Relaxed structures: P4/mmm CoPt(101) on P6/mmm ScB2(0001)

2 cells of CoPt(101) on 3 of ScB2(0001), with [11-1] along [1-100]; the film is strained by +3.1% and +1.9% in the plane and −2.7% along its normal. The learned potential PET-MAD placed the film on the substrate, for up to three pairs of terminations. DFT then relaxed up to 6 Å on each side of the interface, with the rest of the substrate held and the rest of the film rigid, and the same atoms of each slab alone.

The interface (24 B, 12 Co, 12 Pt and 12 Sc atoms), relaxed in r2SCAN+rVV10:
60
Lattice="0 5.4444 0 -4.7149 -2.7222 0 0 0 38.4" pbc="T T F"
Sc -3.149 0.003 6.888
Sc -0.006 0.003 6.888
Sc -1.578 2.726 6.888
B -3.146 -1.817 8.598
B -1.576 -0.908 8.596
B -1.574 0.906 8.598
B -3.147 1.814 8.596
B -0.004 1.814 8.596
B -0.003 3.628 8.598
Sc -3.144 0.002 10.384
Sc 0 0.002 10.384
Sc -1.572 2.724 10.384
B -3.143 -1.815 12.138
B -1.572 -0.907 12.138
B -1.572 0.907 12.138
B -3.143 1.815 12.138
B 0 1.815 12.138
B 0 3.63 12.138
Sc -3.143 0 13.902
Sc 0 0 13.902
Sc -1.572 2.722 13.902
B -0.001 1.815 15.649
B -3.143 3.629 15.649
B -0.001 3.625 15.65
B -1.575 4.534 15.65
B -1.573 0.904 15.664
B -3.145 1.812 15.664
Sc -3.157 -0.023 17.429
Sc -1.565 2.734 17.424
Sc -0.003 5.439 17.406
B -1.59 0.91 18.962
B -3.131 1.8 18.964
B -1.586 -0.887 19.184
B -4.69 0.906 19.186
B -0.04 1.799 19.197
B -3.138 3.588 19.197
Co -3.531 -0.655 20.945
Co -1.222 3.34 20.911
Pt -1.167 0.682 21.005
Pt -3.553 2.059 21.005
Co -4.356 -2.08 23.147
Pt -2.001 -0.743 23.096
Pt -4.369 0.624 23.095
Co -2.005 1.982 23.122
Co -2.821 0.574 25.233
Pt -0.457 1.959 25.248
Pt -2.806 3.311 25.246
Co -0.447 4.687 25.217
Co -3.62 -0.808 27.37
Pt -1.262 0.553 27.37
Pt -3.62 1.914 27.37
Co -1.262 3.275 27.37
Co -4.425 -2.202 29.479
Pt -2.067 -0.841 29.479
Pt -4.425 0.52 29.479
Co -2.067 1.881 29.479
Co -2.872 0.487 31.588
Pt -0.514 1.848 31.588
Pt -2.872 3.209 31.588
Co -0.514 4.571 31.588

The strained slab of P4/mmm CoPt(101) alone (12 Co and 12 Pt atoms), relaxed in r2SCAN+rVV10:
24
Lattice="0 5.4444 0 -4.7149 -2.7222 0 0 0 24" pbc="T T F"
Co -3.551 -0.743 6.74
Pt -1.163 0.716 6.675
Pt -3.523 2.067 6.68
Co -1.207 3.332 6.765
Co -4.372 -2.107 8.785
Pt -2.01 -0.733 8.805
Pt -4.366 0.627 8.81
Co -2.033 1.945 8.797
Co -2.815 0.589 10.923
Pt -0.457 1.946 10.926
Pt -2.813 3.31 10.926
Co -0.46 4.67 10.931
Co -3.617 -0.807 13.054
Pt -1.259 0.554 13.054
Pt -3.617 1.915 13.054
Co -1.259 3.277 13.054
Co -4.421 -2.201 15.163
Pt -2.064 -0.84 15.163
Pt -4.421 0.521 15.163
Co -2.064 1.883 15.163
Co -2.869 0.489 17.272
Pt -0.511 1.85 17.272
Pt -2.869 3.211 17.272
Co -0.511 4.572 17.272

The interface (24 B, 12 Co, 12 Pt and 12 Sc atoms), relaxed in r2SCAN+rVV10:
60
Lattice="0 5.4444 0 -4.7149 -2.7222 0 0 0 38.4" pbc="T T F"
B -1.575 0.902 6.72
B -3.144 1.811 6.72
B -0.001 1.811 6.72
B -3.147 3.624 6.72
B -0.003 3.624 6.72
B -1.572 4.533 6.72
Sc -3.145 -0.004 8.342
Sc -1.573 2.719 8.342
Sc -0.002 5.441 8.342
B -4.714 0.904 10.149
B -1.57 0.904 10.149
B -3.143 1.812 10.149
B 0 1.812 10.149
B -3.142 3.626 10.149
B -1.571 4.534 10.149
Sc -3.143 0 11.902
Sc 0 0 11.902
Sc -1.572 2.722 11.902
B -3.143 -1.815 13.666
B -1.572 -0.907 13.666
B -1.572 0.907 13.666
B -3.143 1.815 13.666
B 0 1.815 13.666
B 0 3.63 13.666
Sc -3.148 -0.005 15.408
Sc -0.002 -0.001 15.407
Sc -1.575 2.719 15.409
B -1.573 -0.905 17.175
B -1.582 0.892 17.176
B -3.154 1.802 17.177
B -0.007 1.808 17.159
B -3.148 3.623 17.16
B -0.003 3.634 17.177
Sc -4.696 -2.679 18.923
Sc -3.187 -0.056 18.91
Sc -1.579 2.711 18.856
Pt -0.344 2.014 21.072
Pt -2.745 3.442 21.076
Co -2.693 0.712 21.305
Co -0.349 4.607 21.335
Co -3.517 -0.674 23.298
Co -1.174 3.338 23.345
Pt -1.131 0.67 23.352
Pt -3.485 2.06 23.359
Co -4.324 -2.13 25.49
Pt -1.956 -0.768 25.468
Pt -4.303 0.594 25.468
Co -1.947 1.969 25.471
Co -2.765 0.543 27.608
Pt -0.408 1.905 27.608
Pt -2.765 3.266 27.608
Co -0.408 4.627 27.608
Co -3.57 -0.851 29.717
Pt -1.212 0.51 29.717
Pt -3.57 1.872 29.717
Co -1.212 3.233 29.717
Co -4.375 -2.245 31.826
Pt -2.017 -0.883 31.826
Pt -4.375 0.478 31.826
Co -2.017 1.839 31.826

The slab of P6/mmm ScB2(0001) alone (24 B and 12 Sc atoms), relaxed in r2SCAN+rVV10:
36
Lattice="0 5.4444 0 -4.7149 -2.7222 0 0 0 25.6" pbc="T T F"
B -1.575 0.902 6.696
B -3.144 1.811 6.696
B -0.001 1.811 6.696
B -3.147 3.624 6.696
B -0.003 3.624 6.696
B -1.572 4.533 6.696
Sc -3.145 -0.004 8.318
Sc -1.573 2.719 8.318
Sc -0.002 5.441 8.318
B -4.714 0.904 10.125
B -1.57 0.904 10.125
B -3.143 1.812 10.125
B 0 1.812 10.125
B -3.142 3.626 10.125
B -1.571 4.534 10.125
Sc -3.143 0 11.878
Sc 0 0 11.878
Sc -1.572 2.722 11.878
B -3.143 -1.815 13.643
B -1.572 -0.907 13.643
B -1.572 0.907 13.643
B -3.143 1.815 13.643
B 0 1.815 13.643
B 0 3.63 13.643
Sc -3.144 0.004 15.399
Sc -0.001 0.004 15.4
Sc -1.572 2.726 15.4
B -3.144 -1.814 17.182
B -1.574 -0.905 17.182
B -1.572 0.909 17.181
B -3.146 1.817 17.183
B -0.002 1.817 17.183
B -0.001 3.631 17.181
Sc -4.714 -2.716 18.904
Sc -3.143 0.005 18.904
Sc -1.571 2.728 18.904
